Relaxed surfaces of PdSi9 (P-3m1)

Miller indices refer to the conventional cell with roughly a = 3.9 Å, c = 121.3 Å. A slab's termination, or an adsorbate's site, needn't be the most stable one. Unless it was free, the lattice is the bulk crystal's, which may come from another functional.

A (0001) slab (8 Pd and 72 Si atoms), relaxed in r2SCAN:
80
Lattice="3.8647 0 0 -1.9324 3.3469 0 0 0 133.7025" pbc="T T F"
Pd 0 2.231 7.288
Si 1.932 1.116 8.09
Pd 0 0 8.951
Pd 1.932 1.116 10.607
Si 0 0 11.589
Pd 0 2.231 12.328
Si 0 2.231 14.719
Si 1.932 1.116 15.461
Si 1.932 1.116 17.833
Si 0 0 18.604
Si 0 0 20.966
Si 0 2.231 21.743
Si 0 2.231 24.102
Si 1.932 1.116 24.88
Si 1.932 1.116 27.238
Si 0 0 28.018
Si 0 0 30.376
Si 0 2.231 31.155
Si 0 2.231 33.513
Si 1.932 1.116 34.293
Si 1.932 1.116 36.651
Si 0 0 37.431
Si 0 0 39.788
Si 0 2.231 40.568
Si 0 2.231 42.926
Si 1.932 1.116 43.706
Si 1.932 1.116 46.064
Si 0 0 46.844
Si 0 0 49.202
Si 0 2.231 49.982
Si 0 2.231 52.34
Si 1.932 1.116 53.12
Si 1.932 1.116 55.478
Si 0 0 56.258
Si 0 0 58.616
Si 0 2.231 59.396
Si 0 2.231 61.754
Si 1.932 1.116 62.534
Si 1.932 1.116 64.892
Si 0 0 65.672
Si 0 0 68.03
Si 0 2.231 68.81
Si 0 2.231 71.168
Si 1.932 1.116 71.948
Si 1.932 1.116 74.306
Si 0 0 75.087
Si 0 0 77.444
Si 0 2.231 78.225
Si 0 2.231 80.582
Si 1.932 1.116 81.363
Si 1.932 1.116 83.72
Si 0 0 84.501
Si 0 0 86.858
Si 0 2.231 87.638
Si 0 2.231 89.996
Si 1.932 1.116 90.776
Si 1.932 1.116 93.134
Si 0 0 93.914
Si 0 0 96.272
Si 0 2.231 97.052
Si 0 2.231 99.41
Si 1.932 1.116 100.19
Si 1.932 1.116 102.547
Si 0 0 103.327
Si 0 0 105.685
Si 0 2.231 106.464
Si 0 2.231 108.822
Si 1.932 1.116 109.601
Si 1.932 1.116 111.96
Si 0 0 112.737
Si 0 0 115.099
Si 0 2.231 115.87
Si 0 2.231 118.241
Si 1.932 1.116 118.984
Pd 1.932 1.116 121.374
Si 0 0 122.114
Pd 0 2.231 123.096
Pd 0 0 124.752
Si 0 2.231 125.612
Pd 1.932 1.116 126.415

A (0001) slab with Si36 beyond the crystal's formula (10 Pd and 126 Si atoms), relaxed in r2SCAN:
136
Lattice="3.8647 0 0 -1.9324 3.3469 0 0 0 220.8699" pbc="T T F"
Pd 0 2.231 7.116
Si 1.932 1.116 7.937
Si 1.932 1.116 10.288
Si 0 0 11.058
Si 0 0 13.417
Si 0 2.231 14.195
Si 0 2.231 16.553
Si 1.932 1.116 17.334
Si 1.932 1.116 19.692
Si 0 0 20.473
Si 0 0 22.831
Si 0 2.231 23.611
Si 0 2.231 25.969
Si 1.932 1.116 26.749
Si 1.932 1.116 29.107
Si 0 0 29.887
Si 0 0 32.245
Si 0 2.231 33.025
Si 0 2.231 35.382
Si 1.932 1.116 36.162
Si 1.932 1.116 38.52
Si 0 0 39.3
Si 0 0 41.658
Si 0 2.231 42.438
Si 0 2.231 44.795
Si 1.932 1.116 45.575
Si 1.932 1.116 47.933
Si 0 0 48.713
Si 0 0 51.07
Si 0 2.231 51.85
Si 0 2.231 54.208
Si 1.932 1.116 54.988
Si 1.932 1.116 57.346
Si 0 0 58.126
Si 0 0 60.483
Si 0 2.231 61.263
Si 0 2.231 63.621
Si 1.932 1.116 64.401
Si 1.932 1.116 66.759
Si 0 0 67.539
Si 0 0 69.897
Si 0 2.231 70.677
Si 0 2.231 73.034
Si 1.932 1.116 73.814
Si 1.932 1.116 76.172
Si 0 0 76.952
Si 0 0 79.31
Si 0 2.231 80.09
Si 0 2.231 82.449
Si 1.932 1.116 83.229
Si 1.932 1.116 85.587
Si 0 0 86.368
Si 0 0 88.726
Si 0 2.231 89.506
Si 0 2.231 91.864
Si 1.932 1.116 92.645
Si 1.932 1.116 95.004
Si 0 0 95.785
Si 0 0 98.144
Si 0 2.231 98.925
Si 0 2.231 101.291
Si 1.932 1.116 102.056
Pd 1.932 1.116 104.448
Si 0 0 105.164
Pd 0 2.231 106.195
Pd 0 0 107.839
Si 0 2.231 108.697
Pd 1.932 1.116 109.606
Pd 0 2.231 111.264
Si 1.932 1.116 112.173
Pd 0 0 113.031
Pd 1.932 1.116 114.674
Si 0 0 115.706
Pd 0 2.231 116.422
Si 0 2.231 118.814
Si 1.932 1.116 119.579
Si 1.932 1.116 121.945
Si 0 0 122.726
Si 0 0 125.085
Si 0 2.231 125.866
Si 0 2.231 128.225
Si 1.932 1.116 129.005
Si 1.932 1.116 131.364
Si 0 0 132.144
Si 0 0 134.502
Si 0 2.231 135.283
Si 0 2.231 137.641
Si 1.932 1.116 138.421
Si 1.932 1.116 140.779
Si 0 0 141.56
Si 0 0 143.918
Si 0 2.231 144.698
Si 0 2.231 147.056
Si 1.932 1.116 147.836
Si 1.932 1.116 150.193
Si 0 0 150.973
Si 0 0 153.331
Si 0 2.231 154.111
Si 0 2.231 156.469
Si 1.932 1.116 157.249
Si 1.932 1.116 159.606
Si 0 0 160.386
Si 0 0 162.744
Si 0 2.231 163.524
Si 0 2.231 165.882
Si 1.932 1.116 166.662
Si 1.932 1.116 169.02
Si 0 0 169.8
Si 0 0 172.157
Si 0 2.231 172.937
Si 0 2.231 175.295
Si 1.932 1.116 176.075
Si 1.932 1.116 178.432
Si 0 0 179.212
Si 0 0 181.57
Si 0 2.231 182.35
Si 0 2.231 184.707
Si 1.932 1.116 185.487
Si 1.932 1.116 187.845
Si 0 0 188.625
Si 0 0 190.983
Si 0 2.231 191.763
Si 0 2.231 194.12
Si 1.932 1.116 194.901
Si 1.932 1.116 197.259
Si 0 0 198.039
Si 0 0 200.397
Si 0 2.231 201.178
Si 0 2.231 203.536
Si 1.932 1.116 204.317
Si 1.932 1.116 206.674
Si 0 0 207.453
Si 0 0 209.812
Si 0 2.231 210.582
Si 0 2.231 212.933
Pd 1.932 1.116 213.754

A (0001) slab with Si56 beyond the crystal's formula (8 Pd and 128 Si atoms), relaxed in r2SCAN:
136
Lattice="3.8647 0 0 -1.9324 3.3469 0 0 0 220.8699" pbc="T T F"
Si 0 2.231 7.303
Si 1.932 1.116 7.908
Si 1.932 1.116 10.29
Si 0 0 11.054
Si 0 0 13.42
Si 0 2.231 14.199
Si 0 2.231 16.559
Si 1.932 1.116 17.338
Si 1.932 1.116 19.697
Si 0 0 20.477
Si 0 0 22.835
Si 0 2.231 23.615
Si 0 2.231 25.973
Si 1.932 1.116 26.753
Si 1.932 1.116 29.11
Si 0 0 29.89
Si 0 0 32.248
Si 0 2.231 33.028
Si 0 2.231 35.386
Si 1.932 1.116 36.167
Si 1.932 1.116 38.525
Si 0 0 39.306
Si 0 0 41.664
Si 0 2.231 42.445
Si 0 2.231 44.804
Si 1.932 1.116 45.584
Si 1.932 1.116 47.943
Si 0 0 48.723
Si 0 0 51.082
Si 0 2.231 51.862
Si 0 2.231 54.22
Si 1.932 1.116 55.001
Si 1.932 1.116 57.359
Si 0 0 58.14
Si 0 0 60.498
Si 0 2.231 61.278
Si 0 2.231 63.636
Si 1.932 1.116 64.417
Si 1.932 1.116 66.775
Si 0 0 67.555
Si 0 0 69.913
Si 0 2.231 70.693
Si 0 2.231 73.05
Si 1.932 1.116 73.83
Si 1.932 1.116 76.188
Si 0 0 76.968
Si 0 0 79.326
Si 0 2.231 80.106
Si 0 2.231 82.465
Si 1.932 1.116 83.245
Si 1.932 1.116 85.603
Si 0 0 86.383
Si 0 0 88.741
Si 0 2.231 89.521
Si 0 2.231 91.879
Si 1.932 1.116 92.659
Si 1.932 1.116 95.016
Si 0 0 95.796
Si 0 0 98.154
Si 0 2.231 98.934
Si 0 2.231 101.299
Si 1.932 1.116 102.062
Pd 1.932 1.116 104.452
Si 0 0 105.168
Pd 0 2.231 106.198
Pd 0 0 107.841
Si 0 2.231 108.699
Pd 1.932 1.116 109.607
Pd 0 2.231 111.263
Si 1.932 1.116 112.171
Pd 0 0 113.029
Pd 1.932 1.116 114.672
Si 0 0 115.701
Pd 0 2.231 116.418
Si 0 2.231 118.808
Si 1.932 1.116 119.571
Si 1.932 1.116 121.936
Si 0 0 122.715
Si 0 0 125.074
Si 0 2.231 125.854
Si 0 2.231 128.211
Si 1.932 1.116 128.991
Si 1.932 1.116 131.349
Si 0 0 132.129
Si 0 0 134.487
Si 0 2.231 135.267
Si 0 2.231 137.625
Si 1.932 1.116 138.405
Si 1.932 1.116 140.764
Si 0 0 141.544
Si 0 0 143.902
Si 0 2.231 144.682
Si 0 2.231 147.04
Si 1.932 1.116 147.82
Si 1.932 1.116 150.177
Si 0 0 150.957
Si 0 0 153.315
Si 0 2.231 154.095
Si 0 2.231 156.453
Si 1.932 1.116 157.233
Si 1.932 1.116 159.592
Si 0 0 160.372
Si 0 0 162.73
Si 0 2.231 163.511
Si 0 2.231 165.869
Si 1.932 1.116 166.65
Si 1.932 1.116 169.008
Si 0 0 169.788
Si 0 0 172.147
Si 0 2.231 172.927
Si 0 2.231 175.286
Si 1.932 1.116 176.066
Si 1.932 1.116 178.425
Si 0 0 179.206
Si 0 0 181.564
Si 0 2.231 182.345
Si 0 2.231 184.703
Si 1.932 1.116 185.484
Si 1.932 1.116 187.842
Si 0 0 188.622
Si 0 0 190.98
Si 0 2.231 191.76
Si 0 2.231 194.117
Si 1.932 1.116 194.897
Si 1.932 1.116 197.255
Si 0 0 198.035
Si 0 0 200.393
Si 0 2.231 201.173
Si 0 2.231 203.532
Si 1.932 1.116 204.311
Si 1.932 1.116 206.671
Si 0 0 207.449
Si 0 0 209.815
Si 0 2.231 210.58
Si 0 2.231 212.962
Si 1.932 1.116 213.567

A (0001) slab with Si60 beyond the crystal's formula (8 Pd and 132 Si atoms), relaxed in r2SCAN:
140
Lattice="3.8647 0 0 -1.9324 3.3469 0 0 0 227.1481" pbc="T T F"
Si 0 0 7.278
Si 0 2.231 7.882
Si 0 2.231 10.263
Si 1.932 1.116 11.028
Si 1.932 1.116 13.393
Si 0 0 14.171
Si 0 0 16.53
Si 0 2.231 17.309
Si 0 2.231 19.667
Si 1.932 1.116 20.447
Si 1.932 1.116 22.805
Si 0 0 23.584
Si 0 0 25.942
Si 0 2.231 26.721
Si 0 2.231 29.079
Si 1.932 1.116 29.859
Si 1.932 1.116 32.218
Si 0 0 32.998
Si 0 0 35.357
Si 0 2.231 36.138
Si 0 2.231 38.496
Si 1.932 1.116 39.276
Si 1.932 1.116 41.634
Si 0 0 42.415
Si 0 0 44.773
Si 0 2.231 45.554
Si 0 2.231 47.913
Si 1.932 1.116 48.693
Si 1.932 1.116 51.052
Si 0 0 51.832
Si 0 0 54.191
Si 0 2.231 54.971
Si 0 2.231 57.33
Si 1.932 1.116 58.11
Si 1.932 1.116 60.469
Si 0 0 61.249
Si 0 0 63.608
Si 0 2.231 64.389
Si 0 2.231 66.747
Si 1.932 1.116 67.528
Si 1.932 1.116 69.887
Si 0 0 70.667
Si 0 0 73.025
Si 0 2.231 73.806
Si 0 2.231 76.164
Si 1.932 1.116 76.945
Si 1.932 1.116 79.303
Si 0 0 80.084
Si 0 0 82.443
Si 0 2.231 83.224
Si 0 2.231 85.583
Si 1.932 1.116 86.364
Si 1.932 1.116 88.722
Si 0 0 89.503
Si 0 0 91.861
Si 0 2.231 92.642
Si 0 2.231 95.001
Si 1.932 1.116 95.783
Si 1.932 1.116 98.142
Si 0 0 98.924
Si 0 0 101.284
Si 0 2.231 102.065
Si 0 2.231 104.431
Si 1.932 1.116 105.196
Pd 1.932 1.116 107.587
Si 0 0 108.304
Pd 0 2.231 109.335
Pd 0 0 110.978
Si 0 2.231 111.837
Pd 1.932 1.116 112.745
Pd 0 2.231 114.403
Si 1.932 1.116 115.311
Pd 0 0 116.17
Pd 1.932 1.116 117.813
Si 0 0 118.844
Pd 0 2.231 119.561
Si 0 2.231 121.952
Si 1.932 1.116 122.717
Si 1.932 1.116 125.083
Si 0 0 125.864
Si 0 0 128.224
Si 0 2.231 129.006
Si 0 2.231 131.365
Si 1.932 1.116 132.147
Si 1.932 1.116 134.506
Si 0 0 135.287
Si 0 0 137.645
Si 0 2.231 138.426
Si 0 2.231 140.785
Si 1.932 1.116 141.565
Si 1.932 1.116 143.924
Si 0 0 144.705
Si 0 0 147.064
Si 0 2.231 147.845
Si 0 2.231 150.204
Si 1.932 1.116 150.984
Si 1.932 1.116 153.342
Si 0 0 154.123
Si 0 0 156.481
Si 0 2.231 157.262
Si 0 2.231 159.62
Si 1.932 1.116 160.401
Si 1.932 1.116 162.76
Si 0 0 163.54
Si 0 0 165.899
Si 0 2.231 166.679
Si 0 2.231 169.038
Si 1.932 1.116 169.818
Si 1.932 1.116 172.177
Si 0 0 172.957
Si 0 0 175.316
Si 0 2.231 176.096
Si 0 2.231 178.455
Si 1.932 1.116 179.236
Si 1.932 1.116 181.594
Si 0 0 182.375
Si 0 0 184.733
Si 0 2.231 185.514
Si 0 2.231 187.872
Si 1.932 1.116 188.652
Si 1.932 1.116 191.011
Si 0 0 191.791
Si 0 0 194.15
Si 0 2.231 194.93
Si 0 2.231 197.289
Si 1.932 1.116 198.069
Si 1.932 1.116 200.427
Si 0 0 201.206
Si 0 0 203.564
Si 0 2.231 204.343
Si 0 2.231 206.701
Si 1.932 1.116 207.481
Si 1.932 1.116 209.839
Si 0 0 210.618
Si 0 0 212.977
Si 0 2.231 213.755
Si 0 2.231 216.12
Si 1.932 1.116 216.885
Si 1.932 1.116 219.266
Si 0 0 219.87

A (0001) slab with Si64 beyond the crystal's formula (8 Pd and 136 Si atoms), relaxed in r2SCAN:
144
Lattice="3.8647 0 0 -1.9324 3.3469 0 0 0 233.4268" pbc="T T F"
Si 1.932 1.116 7.292
Si 0 0 7.898
Si 0 0 10.28
Si 0 2.231 11.045
Si 0 2.231 13.41
Si 1.932 1.116 14.189
Si 1.932 1.116 16.548
Si 0 0 17.327
Si 0 0 19.685
Si 0 2.231 20.465
Si 0 2.231 22.823
Si 1.932 1.116 23.603
Si 1.932 1.116 25.961
Si 0 0 26.741
Si 0 0 29.099
Si 0 2.231 29.879
Si 0 2.231 32.237
Si 1.932 1.116 33.017
Si 1.932 1.116 35.375
Si 0 0 36.155
Si 0 0 38.513
Si 0 2.231 39.293
Si 0 2.231 41.651
Si 1.932 1.116 42.431
Si 1.932 1.116 44.789
Si 0 0 45.569
Si 0 0 47.927
Si 0 2.231 48.707
Si 0 2.231 51.065
Si 1.932 1.116 51.845
Si 1.932 1.116 54.203
Si 0 0 54.983
Si 0 0 57.341
Si 0 2.231 58.122
Si 0 2.231 60.48
Si 1.932 1.116 61.26
Si 1.932 1.116 63.618
Si 0 0 64.398
Si 0 0 66.756
Si 0 2.231 67.536
Si 0 2.231 69.895
Si 1.932 1.116 70.675
Si 1.932 1.116 73.033
Si 0 0 73.813
Si 0 0 76.172
Si 0 2.231 76.952
Si 0 2.231 79.31
Si 1.932 1.116 80.091
Si 1.932 1.116 82.449
Si 0 0 83.229
Si 0 0 85.588
Si 0 2.231 86.368
Si 0 2.231 88.726
Si 1.932 1.116 89.507
Si 1.932 1.116 91.865
Si 0 0 92.646
Si 0 0 95.004
Si 0 2.231 95.785
Si 0 2.231 98.143
Si 1.932 1.116 98.924
Si 1.932 1.116 101.282
Si 0 0 102.064
Si 0 0 104.423
Si 0 2.231 105.204
Si 0 2.231 107.57
Si 1.932 1.116 108.335
Pd 1.932 1.116 110.727
Si 0 0 111.444
Pd 0 2.231 112.475
Pd 0 0 114.118
Si 0 2.231 114.976
Pd 1.932 1.116 115.884
Pd 0 2.231 117.542
Si 1.932 1.116 118.451
Pd 0 0 119.309
Pd 1.932 1.116 120.952
Si 0 0 121.982
Pd 0 2.231 122.7
Si 0 2.231 125.092
Si 1.932 1.116 125.857
Si 1.932 1.116 128.223
Si 0 0 129.004
Si 0 0 131.363
Si 0 2.231 132.145
Si 0 2.231 134.503
Si 1.932 1.116 135.284
Si 1.932 1.116 137.642
Si 0 0 138.423
Si 0 0 140.781
Si 0 2.231 141.562
Si 0 2.231 143.92
Si 1.932 1.116 144.7
Si 1.932 1.116 147.059
Si 0 0 147.839
Si 0 0 150.198
Si 0 2.231 150.978
Si 0 2.231 153.336
Si 1.932 1.116 154.117
Si 1.932 1.116 156.475
Si 0 0 157.255
Si 0 0 159.613
Si 0 2.231 160.394
Si 0 2.231 162.752
Si 1.932 1.116 163.532
Si 1.932 1.116 165.89
Si 0 0 166.671
Si 0 0 169.029
Si 0 2.231 169.809
Si 0 2.231 172.167
Si 1.932 1.116 172.947
Si 1.932 1.116 175.305
Si 0 0 176.085
Si 0 0 178.443
Si 0 2.231 179.223
Si 0 2.231 181.581
Si 1.932 1.116 182.362
Si 1.932 1.116 184.719
Si 0 0 185.5
Si 0 0 187.858
Si 0 2.231 188.638
Si 0 2.231 190.996
Si 1.932 1.116 191.776
Si 1.932 1.116 194.134
Si 0 0 194.914
Si 0 0 197.272
Si 0 2.231 198.052
Si 0 2.231 200.41
Si 1.932 1.116 201.19
Si 1.932 1.116 203.548
Si 0 0 204.328
Si 0 0 206.686
Si 0 2.231 207.466
Si 0 2.231 209.824
Si 1.932 1.116 210.604
Si 1.932 1.116 212.962
Si 0 0 213.742
Si 0 0 216.1
Si 0 2.231 216.879
Si 0 2.231 219.238
Si 1.932 1.116 220.016
Si 1.932 1.116 222.382
Si 0 0 223.147
Si 0 0 225.528
Si 0 2.231 226.135

A (0001) slab with Pd8Si4 beyond the crystal's formula (16 Pd and 76 Si atoms), relaxed in r2SCAN:
92
Lattice="3.8647 0 0 -1.9324 3.3469 0 0 0 147.3291" pbc="T T F"
Pd 1.932 1.116 7.109
Si 0 0 7.908
Pd 0 2.231 8.789
Pd 0 0 10.467
Si 0 2.231 11.342
Pd 1.932 1.116 12.253
Pd 0 2.231 13.917
Si 1.932 1.116 14.821
Pd 0 0 15.69
Pd 1.932 1.116 17.333
Si 0 0 18.345
Pd 0 2.231 19.072
Si 0 2.231 21.464
Si 1.932 1.116 22.223
Si 1.932 1.116 24.593
Si 0 0 25.371
Si 0 0 27.733
Si 0 2.231 28.514
Si 0 2.231 30.874
Si 1.932 1.116 31.655
Si 1.932 1.116 34.015
Si 0 0 34.796
Si 0 0 37.156
Si 0 2.231 37.937
Si 0 2.231 40.296
Si 1.932 1.116 41.078
Si 1.932 1.116 43.437
Si 0 0 44.219
Si 0 0 46.578
Si 0 2.231 47.359
Si 0 2.231 49.719
Si 1.932 1.116 50.5
Si 1.932 1.116 52.859
Si 0 0 53.641
Si 0 0 56
Si 0 2.231 56.781
Si 0 2.231 59.141
Si 1.932 1.116 59.922
Si 1.932 1.116 62.281
Si 0 0 63.063
Si 0 0 65.422
Si 0 2.231 66.204
Si 0 2.231 68.563
Si 1.932 1.116 69.344
Si 1.932 1.116 71.703
Si 0 0 72.485
Si 0 0 74.844
Si 0 2.231 75.626
Si 0 2.231 77.985
Si 1.932 1.116 78.766
Si 1.932 1.116 81.126
Si 0 0 81.907
Si 0 0 84.266
Si 0 2.231 85.048
Si 0 2.231 87.407
Si 1.932 1.116 88.188
Si 1.932 1.116 90.548
Si 0 0 91.329
Si 0 0 93.688
Si 0 2.231 94.47
Si 0 2.231 96.829
Si 1.932 1.116 97.611
Si 1.932 1.116 99.97
Si 0 0 100.751
Si 0 0 103.111
Si 0 2.231 103.892
Si 0 2.231 106.251
Si 1.932 1.116 107.033
Si 1.932 1.116 109.392
Si 0 0 110.173
Si 0 0 112.533
Si 0 2.231 113.314
Si 0 2.231 115.674
Si 1.932 1.116 116.455
Si 1.932 1.116 118.815
Si 0 0 119.596
Si 0 0 121.958
Si 0 2.231 122.737
Si 0 2.231 125.106
Si 1.932 1.116 125.865
Pd 1.932 1.116 128.257
Si 0 0 128.984
Pd 0 2.231 129.996
Pd 0 0 131.639
Si 0 2.231 132.508
Pd 1.932 1.116 133.413
Pd 0 2.231 135.076
Si 1.932 1.116 135.987
Pd 0 0 136.862
Pd 1.932 1.116 138.54
Si 0 0 139.421
Pd 0 2.231 140.22
